Relaxed crystal structures

Sc2ZnGe2 (P4/mbm), relaxed in r2SCAN:
{"group": "P4/mbm", "cell": {"a": 6.717, "c": 4.011}, "sites": [["Sc", "4g", 0.1758, 0.6758, 0], ["Zn", "2b", 0, 0, 0.5], ["Ge", "4h", 0.3708, 0.8708, 0.5]]}

Sc2ZnSi2 (C2/m), relaxed in r2SCAN:
{"group": "C2/m", "cell": {"a": 10.073, "b": 4.006, "c": 9.531, "beta": 116.96}, "sites": [["Sc", "4i", 0.0039, 0, 0.1784], ["Sc", "4i", 0.1853, 0, 0.602], ["Zn", "4i", 0.2873, 0, 0.1568], ["Si", "4i", 0.3649, 0, 0.9314], ["Si", "4i", 0.4669, 0, 0.6062]]}

ThSc4 (Cmmm), relaxed in r2SCAN:
{"group": "Cmmm", "cell": {"a": 5.057, "b": 15.673, "c": 3.293}, "sites": [["Th", "2a", 0, 0, 0], ["Sc", "4i", 0, 0.2026, 0], ["Sc", "4j", 0, 0.3879, 0.5]]}
